Relaxed point defects in Y3Pt (Pnma)

Each is one defect in a periodic cell, named by the atoms that it adds and removes. Nearby atoms may have rearranged, and its site needn't be the most stable one. Unless it was free, the lattice is the bulk crystal's, which may come from another functional.

One interstitial H atom (HPt4Y12, net moment 1.1 μB), relaxed in r2SCAN with the lattice free:
17
Lattice="-0.0187 0.1965 6.4521 7.1195 -0.0013 -0.0205 -0.0011 9.843 0.2938" pbc="T T T"
Pt 4.408 7.499 0.534
Y 0.257 2.361 1.001
Y 2.369 5.571 1.289
Y 2.283 9.202 1.444
H 0.713 0.528 2.126
Y 5.866 5.515 2.193
Y 5.951 9.157 2.343
Y 3.834 2.495 2.352
Pt 0.84 7.17 3.128
Pt 6.272 2.712 3.67
Y 1.189 0.765 4.312
Y 3.34 7.435 4.333
Y 1.271 4.401 4.526
Y 4.796 0.703 5.28
Y 4.775 4.349 5.447
Y 6.89 7.491 5.748
Pt 2.722 2.424 6.157
